Relaxed structures: BaTiV2O8

In BaTiV2O8, one O atom in 24 (1-fold site) was replaced by S or Br. All runs used one cell of 36 atoms, in which the atoms and the lattice relaxed.

BaTiV2O8 (P-3m1), relaxed in r2SCAN+D3(BJ)-ATM:
{"group": "P-3m1", "cell": {"a": 5.494, "c": 7.081}, "sites": [["Ba", "1a", 0, 0, 0], ["O", "2d", "1/3", "2/3", 0.9735], ["O", "6i", 0.1607, 0.3215, 0.6675], ["Ti", "1b", 0, 0, 0.5], ["V", "2d", "1/3", "2/3", 0.7412]]}

S substituting for O (1-fold site) in BaTiV2O8 (P-3m1), 1 in 24, relaxed in r2SCAN:
{"group": "R3", "cell": {"a": 9.558, "c": 21.486}, "sites": [["Ba", "9b", 0.0016, 0.6528, 0.334], ["O", "3a", 0, 0, 0.0119], ["O", "3a", 0, 0, 0.6787], ["O", "9b", 0.0001, 0.5031, 0.2197], ["O", "9b", 0.0002, 0.828, 0.1125], ["O", "9b", 0.0006, 0.3477, 0.3226], ["O", "9b", 0.0021, 0.5082, 0.5566], ["O", "9b", 0.0022, 0.8284, 0.7788], ["O", "9b", 0.1611, 0.8253, 0.2232], ["O", "9b", 0.1633, 0.6685, 0.112], ["S", "3a", 0, 0, 0.3227], ["Ti", "9b", 0.0017, 0.6672, 0.8346], ["V", "3a", 0, 0, 0.0885], ["V", "3a", 0, 0, 0.4219], ["V", "3a", 0, 0, 0.7554], ["V", "9b", 0.0001, 0.3335, 0.2464]]}

S substituting for O (1-fold site) in BaTiV2O8 (P-3m1), 1 in 24, relaxed in PBEsol:
{"group": "R3", "cell": {"a": 9.534, "c": 21.233}, "sites": [["Ba", "9b", 0.0021, 0.6532, 0.334], ["O", "3a", 0, 0, 0.0099], ["O", "3a", 0, 0, 0.6768], ["O", "9b", 0.0002, 0.8276, 0.1118], ["O", "9b", 0.0002, 0.5031, 0.2202], ["O", "9b", 0.0008, 0.3486, 0.3247], ["O", "9b", 0.0021, 0.828, 0.7782], ["O", "9b", 0.0022, 0.5088, 0.5574], ["O", "9b", 0.1608, 0.8248, 0.2239], ["O", "9b", 0.1628, 0.6684, 0.1111], ["S", "3a", 0, 0, 0.3206], ["Ti", "9b", 0.0015, 0.667, 0.8346], ["V", "3a", 0, 0, 0.0874], ["V", "3a", 0, 0, 0.4207], ["V", "3a", 0, 0, 0.7544], ["V", "9b", 0.0001, 0.3334, 0.9142]]}

S substituting for O (1-fold site) in BaTiV2O8 (P-3m1), 1 in 24, relaxed in r2SCAN+D3(BJ)-ATM:
{"group": "R3", "cell": {"a": 9.539, "c": 21.364}, "sites": [["Ba", "9b", 0.0014, 0.6529, 0.334], ["O", "3a", 0, 0, 0.011], ["O", "3a", 0, 0, 0.6777], ["O", "9b", 0.0002, 0.503, 0.22], ["O", "9b", 0.0003, 0.828, 0.1123], ["O", "9b", 0.0004, 0.3475, 0.3236], ["O", "9b", 0.0021, 0.8283, 0.7786], ["O", "9b", 0.0022, 0.5083, 0.5568], ["O", "9b", 0.1612, 0.8251, 0.2234], ["O", "9b", 0.1632, 0.6685, 0.1115], ["S", "3a", 0, 0, 0.3216], ["Ti", "9b", 0.0015, 0.6671, 0.8346], ["V", "3a", 0, 0, 0.0881], ["V", "3a", 0, 0, 0.4213], ["V", "3a", 0, 0, 0.7549], ["V", "9b", 0, 0.3334, 0.9136]]}

Br substituting for O (1-fold site) in BaTiV2O8 (P-3m1), 1 in 24, spin-polarized, relaxed in r2SCAN:
{"group": "R3", "cell": {"a": 9.597, "c": 21.517}, "sites": [["Ba", "9b", 0.0041, 0.6406, 0.6668], ["Br", "3a", 0, 0, 0.6488], ["O", "3a", 0, 0, 0.0124], ["O", "3a", 0, 0, 0.3452], ["O", "9b", 0.0021, 0.5085, 0.8911], ["O", "9b", 0.004, 0.349, 0.6558], ["O", "9b", 0.0041, 0.8301, 0.1124], ["O", "9b", 0.1606, 0.8267, 0.5559], ["O", "9b", 0.1623, 0.6689, 0.4465], ["O", "9b", 0.1636, 0.6705, 0.1123], ["O", "9b", 0.1648, 0.8313, 0.8862], ["Ti", "9b", 0.0025, 0.6676, 0.1678], ["V", "3a", 0, 0, 0.0894], ["V", "3a", 0, 0, 0.4219], ["V", "3a", 0, 0, 0.7595], ["V", "9b", 0.0007, 0.3339, 0.2461]]}

Br substituting for O (1-fold site) in BaTiV2O8 (P-3m1), 1 in 24, spin-polarized, relaxed in r2SCAN+D3(BJ)-ATM:
{"group": "R3", "cell": {"a": 9.578, "c": 21.386}, "sites": [["Ba", "9b", 0.0039, 0.6415, 0.3336], ["Br", "3a", 0, 0, 0.3142], ["O", "3a", 0, 0, 0.0109], ["O", "3a", 0, 0, 0.6781], ["O", "9b", 0.0002, 0.502, 0.2199], ["O", "9b", 0.0024, 0.5088, 0.558], ["O", "9b", 0.0038, 0.3484, 0.3235], ["O", "9b", 0.0039, 0.8299, 0.7788], ["O", "9b", 0.1606, 0.8266, 0.2229], ["O", "9b", 0.162, 0.669, 0.1126], ["O", "9b", 0.1637, 0.6707, 0.7788], ["Ti", "9b", 0.0022, 0.6675, 0.8345], ["V", "3a", 0, 0, 0.0881], ["V", "3a", 0, 0, 0.4255], ["V", "3a", 0, 0, 0.7555], ["V", "9b", 0.0008, 0.334, 0.9133]]}
